Relaxed structures: Pm-3m Ti3AlC(100) on Pmna PdP2O6(010)

3 cells of Ti3AlC(100) on 1 of PdP2O6(010), with [010] along [001]; the film is strained by +0.4% and −0.4% in the plane and +0.2% along its normal. The learned potential PET-MAD placed the film on the substrate, for up to three pairs of terminations. DFT then relaxed up to 6 Å on each side of the interface, with the rest of the substrate held and the rest of the film rigid, and the same atoms of each slab alone.

The interface (9 Al, 9 C, 60 O, 20 P, 10 Pd and 27 Ti atoms), relaxed in r2SCAN+rVV10:
135
Lattice="4.148 0 0 0 12.543 0 0 0 50.4" pbc="T T F"
O 3.577 1.114 6.831
O 2.644 5.205 6.904
O 1.051 3.144 6.967
P 0.037 2.129 7.681
P 2.053 4.141 7.712
O 3.125 3.135 8.347
O 0.863 1.599 8.888
O 1.225 4.637 8.933
Pd 0.08 0.106 9.841
Pd 2.007 6.159 9.834
O 2.776 7.687 10.971
O 3.44 11.132 10.979
O 3.34 1.437 11.076
O 2.895 4.84 11.092
O 1.038 3.137 11.407
O 1.035 9.409 11.374
P 4.144 2.166 12.112
P 2.08 4.105 12.115
P 2.069 8.413 12.069
P 0.002 10.401 12.072
O 3.111 3.134 12.846
O 3.108 9.408 12.765
O 0.767 1.421 13.149
O 1.307 4.851 13.149
O 1.307 7.692 13.149
O 0.767 11.122 13.149
Pd 0 0 14.326
Pd 2.074 6.271 14.326
O 3.381 1.421 15.504
O 2.841 4.851 15.504
O 2.841 7.692 15.504
O 3.381 11.122 15.504
O 1.037 3.136 15.851
O 1.037 9.407 15.851
P 0 2.156 16.555
P 2.074 4.116 16.555
P 2.074 8.427 16.555
P 0 10.387 16.555
O 3.111 3.136 17.258
O 3.111 9.407 17.258
O 0.767 1.421 17.605
O 1.307 4.851 17.605
O 1.307 7.692 17.605
O 0.767 11.122 17.605
Pd 0 0 18.782
Pd 2.074 6.271 18.782
O 3.381 1.421 19.96
O 2.841 4.851 19.96
O 2.841 7.692 19.96
O 3.381 11.122 19.96
O 1.037 3.136 20.307
O 1.037 9.407 20.307
P 0 2.156 21.011
P 2.074 4.116 21.011
P 2.074 8.427 21.011
P 0 10.387 21.011
O 3.111 3.136 21.714
O 3.111 9.407 21.714
O 0.767 1.421 22.061
O 1.307 4.851 22.061
O 1.307 7.692 22.061
O 0.767 11.122 22.061
Pd 0 0 23.238
Pd 2.074 6.271 23.238
O 3.393 1.405 24.444
O 2.829 7.682 24.427
O 3.378 11.141 24.429
O 2.829 4.872 24.452
O 1.027 9.412 24.729
O 1.04 3.136 24.761
P 0.01 2.157 25.485
P 2.067 4.114 25.491
P 2.051 8.431 25.466
P 0.001 10.387 25.471
O 3.114 3.134 26.19
O 3.099 9.409 26.17
O 1.276 7.726 26.532
O 0.77 11.088 26.546
O 0.758 1.466 26.582
O 1.317 4.796 26.591
Pd 4.081 0.042 27.749
Pd 2.083 6.242 27.766
O 3.306 11.177 29.045
O 2.79 7.682 29.061
O 0.97 9.43 29.358
P 4.087 10.429 30.048
P 2.002 8.435 30.053
O 3.043 9.435 30.817
O 0.658 11.155 31.148
O 1.279 7.713 31.153
Ti 0.963 3.164 33.139
Ti 0.995 7.263 33.062
Ti 0.932 11.606 33.06
Al 3.023 1.118 33.283
Al 3.051 5.209 33.284
Al 3.038 9.435 33.303
Ti 3.042 7.356 35.096
Ti 0.963 9.435 35.069
Ti 3.032 11.514 35.095
Ti 0.956 1.073 35.192
C 0.963 3.163 35.18
Ti 3.037 3.163 35.224
Ti 0.97 5.254 35.192
C 0.967 7.34 35.157
C 0.959 11.53 35.155
Ti 0.963 3.163 37.248
Ti 0.966 7.378 37.232
Al 3.037 9.435 37.237
Ti 0.96 11.492 37.231
Al 3.035 1.057 37.261
Al 3.039 5.269 37.261
Ti 0.966 1.074 39.317
C 0.96 3.165 39.328
Ti 3.034 3.162 39.318
Ti 0.966 5.255 39.317
C 0.96 7.346 39.328
Ti 3.034 7.343 39.318
Ti 0.966 9.436 39.317
C 0.96 11.527 39.328
Ti 3.034 11.524 39.318
Al 3.037 1.076 41.413
Ti 0.962 3.165 41.383
Al 3.037 5.257 41.413
Ti 0.962 7.346 41.383
Al 3.037 9.438 41.413
Ti 0.962 11.527 41.383
Ti 0.963 1.073 43.314
Ti 3.037 3.166 43.31
Ti 0.963 5.254 43.314
Ti 3.037 7.347 43.31
Ti 0.963 9.435 43.314
Ti 3.037 11.528 43.31
C 0.964 3.165 43.599
C 0.964 7.346 43.599
C 0.964 11.527 43.599

The slab of Pmna PdP2O6(010) alone (60 O, 20 P and 10 Pd atoms), relaxed in r2SCAN+rVV10:
90
Lattice="4.148 0 0 0 12.543 0 0 0 38.4" pbc="T T F"
O 3.577 1.114 7.036
O 2.644 5.205 7.109
O 1.051 3.144 7.171
P 0.037 2.129 7.886
P 2.053 4.141 7.917
O 3.125 3.135 8.552
O 0.863 1.599 9.094
O 1.225 4.637 9.138
Pd 0.08 0.106 10.045
Pd 2.007 6.159 10.039
O 2.776 7.687 11.176
O 3.44 11.132 11.184
O 3.34 1.437 11.28
O 2.895 4.84 11.297
O 1.038 3.137 11.612
O 1.035 9.409 11.579
P 4.144 2.166 12.316
P 2.08 4.105 12.32
P 2.069 8.413 12.274
P 0.002 10.401 12.278
O 3.108 9.408 12.97
O 3.111 3.134 13.051
O 0.767 1.421 13.354
O 1.307 4.851 13.354
O 1.307 7.692 13.354
O 0.767 11.122 13.354
Pd 0 0 14.531
Pd 2.074 6.271 14.531
O 3.381 1.421 15.709
O 2.841 4.851 15.709
O 2.841 7.692 15.709
O 3.381 11.122 15.709
O 1.037 3.136 16.056
O 1.037 9.407 16.056
P 0 2.156 16.759
P 2.074 4.116 16.759
P 2.074 8.427 16.759
P 0 10.387 16.759
O 3.111 3.136 17.463
O 3.111 9.407 17.463
O 0.767 1.421 17.81
O 1.307 4.851 17.81
O 1.307 7.692 17.81
O 0.767 11.122 17.81
Pd 0 0 18.987
Pd 2.074 6.271 18.987
O 3.381 1.421 20.165
O 2.841 4.851 20.165
O 2.841 7.692 20.165
O 3.381 11.122 20.165
O 1.037 3.136 20.512
O 1.037 9.407 20.512
P 0 2.156 21.215
P 2.074 4.116 21.215
P 2.074 8.427 21.215
P 0 10.387 21.215
O 3.111 3.136 21.919
O 3.111 9.407 21.919
O 0.767 1.421 22.266
O 1.307 4.851 22.266
O 1.307 7.692 22.266
O 0.767 11.122 22.266
Pd 0 0 23.444
Pd 2.074 6.271 23.444
O 2.871 7.704 24.564
O 3.349 11.104 24.559
O 3.429 1.389 24.708
O 2.804 4.886 24.704
O 1.039 9.408 24.894
O 1.043 3.136 25.058
P 2.081 8.433 25.608
P 4.14 10.382 25.605
P 0.014 2.148 25.771
P 2.069 4.128 25.767
O 3.109 9.41 26.324
O 3.113 3.138 26.451
O 1.281 7.671 26.623
O 0.792 11.148 26.617
O 0.734 1.45 26.884
O 1.35 4.825 26.881
Pd 2.105 6.401 27.93
Pd 4.091 12.419 27.913
O 2.9 7.895 28.845
O 3.272 10.917 28.793
O 1.01 9.418 29.362
P 2.07 8.425 30.045
P 4.096 10.427 30.011
O 3.085 9.44 30.758
O 0.56 11.461 30.84
O 1.455 7.435 30.916

The strained slab of Pm-3m Ti3AlC(100) alone (9 Al, 9 C and 27 Ti atoms), relaxed in r2SCAN+rVV10:
45
Lattice="4.148 0 0 0 12.543 0 0 0 24" pbc="T T F"
Ti 0.96 3.164 6.736
Ti 0.96 7.345 6.736
Ti 0.96 11.526 6.736
Al 3.034 1.073 6.843
Al 3.034 5.254 6.843
Al 3.034 9.435 6.843
Ti 0.96 1.073 8.79
C 0.959 3.163 8.784
Ti 3.033 3.163 8.785
Ti 0.96 5.254 8.79
C 0.959 7.345 8.784
Ti 3.033 7.345 8.785
Ti 0.96 9.435 8.79
C 0.959 11.525 8.784
Ti 3.033 11.525 8.785
Al 3.034 1.073 10.873
Ti 0.961 3.163 10.853
Al 3.034 5.254 10.873
Ti 0.961 7.344 10.853
Al 3.034 9.435 10.873
Ti 0.961 11.525 10.853
Ti 0.963 1.074 12.933
C 0.957 3.164 12.944
Ti 3.031 3.162 12.934
Ti 0.963 5.255 12.933
C 0.957 7.345 12.944
Ti 3.031 7.343 12.934
Ti 0.963 9.436 12.933
C 0.957 11.526 12.944
Ti 3.031 11.524 12.934
Al 3.034 1.076 15.029
Ti 0.959 3.165 14.999
Al 3.034 5.257 15.029
Ti 0.959 7.346 14.999
Al 3.034 9.438 15.029
Ti 0.959 11.527 14.999
Ti 0.96 1.073 16.93
Ti 3.034 3.165 16.926
Ti 0.96 5.254 16.93
Ti 3.034 7.346 16.926
Ti 0.96 9.435 16.93
Ti 3.034 11.527 16.926
C 0.961 3.164 17.215
C 0.961 7.345 17.215
C 0.961 11.526 17.215

The interface (9 Al, 9 C, 60 O, 20 P, 10 Pd and 27 Ti atoms), relaxed in r2SCAN+rVV10:
135
Lattice="4.148 0 0 0 12.543 0 0 0 50.4" pbc="T T F"
O 3.577 1.114 6.896
O 1.051 3.144 7.031
O 2.644 5.205 6.969
P 0.037 2.129 7.745
P 2.053 4.141 7.776
O 3.125 3.135 8.412
O 0.863 1.599 8.953
O 1.225 4.637 8.998
Pd 0.08 0.106 9.905
Pd 2.007 6.159 9.899
O 2.776 7.687 11.036
O 3.44 11.132 11.043
O 3.34 1.437 11.14
O 2.895 4.84 11.156
O 1.035 9.409 11.439
O 1.038 3.137 11.471
P 2.069 8.413 12.134
P 0.002 10.401 12.137
P 4.144 2.166 12.176
P 2.08 4.105 12.179
O 3.108 9.408 12.829
O 3.111 3.134 12.911
O 0.767 1.421 13.214
O 1.307 4.851 13.214
O 1.307 7.692 13.214
O 0.767 11.122 13.214
Pd 0 0 14.391
Pd 2.074 6.271 14.391
O 3.381 1.421 15.568
O 2.841 4.851 15.568
O 2.841 7.692 15.568
O 3.381 11.122 15.568
O 1.037 3.136 15.916
O 1.037 9.407 15.916
P 0 2.156 16.619
P 2.074 4.116 16.619
P 2.074 8.427 16.619
P 0 10.387 16.619
O 3.111 3.136 17.322
O 3.111 9.407 17.322
O 0.767 1.421 17.67
O 1.307 4.851 17.67
O 1.307 7.692 17.67
O 0.767 11.122 17.67
Pd 0 0 18.847
Pd 2.074 6.271 18.847
O 3.381 1.421 20.024
O 2.841 4.851 20.024
O 2.841 7.692 20.024
O 3.381 11.122 20.024
O 1.037 3.136 20.372
O 1.037 9.407 20.372
P 0 2.156 21.075
P 2.074 4.116 21.075
P 2.074 8.427 21.075
P 0 10.387 21.075
O 3.111 3.136 21.778
O 3.111 9.407 21.778
O 0.767 1.421 22.126
O 1.307 4.851 22.126
O 1.307 7.692 22.126
O 0.767 11.122 22.126
Pd 0 0 23.303
Pd 2.074 6.271 23.303
O 3.398 1.406 24.513
O 2.828 4.874 24.522
O 2.835 7.685 24.476
O 3.368 11.14 24.478
O 1.041 3.138 24.841
O 1.025 9.413 24.762
P 2.048 8.437 25.507
P 4.147 10.384 25.512
P 0.01 2.156 25.559
P 2.071 4.117 25.566
O 3.096 9.41 26.214
O 3.115 3.135 26.262
O 1.26 7.733 26.565
O 0.777 11.082 26.581
O 0.748 1.458 26.66
O 1.331 4.804 26.671
Pd 4.03 0.005 27.769
Pd 2.129 6.285 27.79
O 2.849 7.792 29.01
O 3.233 11.08 28.992
O 0.964 9.437 29.417
P 2.011 8.423 30.046
P 4.064 10.457 30.039
O 3.035 9.444 30.876
O 1.336 7.579 31.078
O 0.587 11.308 31.067
Ti 1 7.338 33.038
Ti 0.91 11.554 33.031
C 0.949 1.117 33.088
C 0.958 5.232 33.09
Ti 3.03 9.446 33.077
C 0.955 9.448 33.302
Ti 3.021 1.097 33.396
Ti 3.034 5.253 33.398
Ti 0.953 3.174 33.488
Al 3.029 7.393 35.244
Al 3.027 11.501 35.243
Ti 0.947 0.975 35.304
Al 3.027 3.175 35.343
Ti 0.961 5.374 35.305
Ti 0.955 9.449 35.325
Ti 0.954 3.175 37.349
C 0.955 1.081 37.381
Ti 3.028 1.053 37.374
C 0.952 5.27 37.382
Ti 3.027 5.297 37.374
Ti 0.954 7.367 37.435
C 0.953 9.447 37.381
Ti 3.027 9.447 37.432
Ti 0.954 11.527 37.436
Ti 0.955 1.084 39.471
Al 3.027 3.177 39.463
Ti 0.955 5.265 39.471
Al 3.027 7.358 39.463
Ti 0.955 9.446 39.471
Al 3.027 11.539 39.463
C 0.952 1.083 41.546
Ti 3.026 1.083 41.539
Ti 0.955 3.173 41.533
C 0.952 5.264 41.546
Ti 3.026 5.264 41.539
Ti 0.955 7.354 41.533
C 0.952 9.445 41.546
Ti 3.026 9.445 41.539
Ti 0.955 11.535 41.533
Al 3.029 3.176 43.477
Al 3.029 7.357 43.477
Al 3.029 11.539 43.477
Ti 0.951 1.085 43.56
Ti 0.951 5.266 43.56
Ti 0.951 9.447 43.56

The strained slab of Pm-3m Ti3AlC(100) alone (9 Al, 9 C and 27 Ti atoms), relaxed in r2SCAN+rVV10:
45
Lattice="4.148 0 0 0 12.543 0 0 0 24" pbc="T T F"
C 0.953 1.087 6.718
C 0.953 5.268 6.718
C 0.953 9.448 6.718
Ti 3.027 1.087 7.025
Ti 0.953 3.177 7.016
Ti 3.027 5.268 7.025
Ti 0.953 7.358 7.016
Ti 3.027 9.449 7.025
Ti 0.953 11.539 7.016
Al 3.026 3.177 8.95
Al 3.026 7.358 8.95
Al 3.026 11.539 8.95
Ti 0.953 1.087 8.957
Ti 0.953 5.268 8.957
Ti 0.953 9.448 8.957
C 0.952 1.087 11.038
Ti 3.026 1.087 11.044
C 0.952 5.268 11.038
Ti 3.026 5.268 11.044
C 0.952 9.449 11.038
Ti 3.026 9.448 11.044
Ti 0.953 3.177 11.053
Ti 0.953 7.358 11.053
Ti 0.953 11.539 11.053
Ti 0.954 1.086 13.125
Al 3.026 3.178 13.117
Ti 0.954 5.267 13.125
Al 3.026 7.359 13.117
Ti 0.954 9.448 13.125
Al 3.026 11.54 13.117
C 0.951 1.085 15.2
Ti 3.025 1.085 15.193
Ti 0.954 3.175 15.187
C 0.951 5.266 15.2
Ti 3.025 5.266 15.193
Ti 0.954 7.356 15.187
C 0.951 9.447 15.2
Ti 3.025 9.447 15.193
Ti 0.954 11.537 15.187
Al 3.028 3.178 17.13
Al 3.028 7.359 17.13
Al 3.028 11.54 17.13
Ti 0.95 1.087 17.213
Ti 0.95 5.268 17.213
Ti 0.95 9.449 17.213
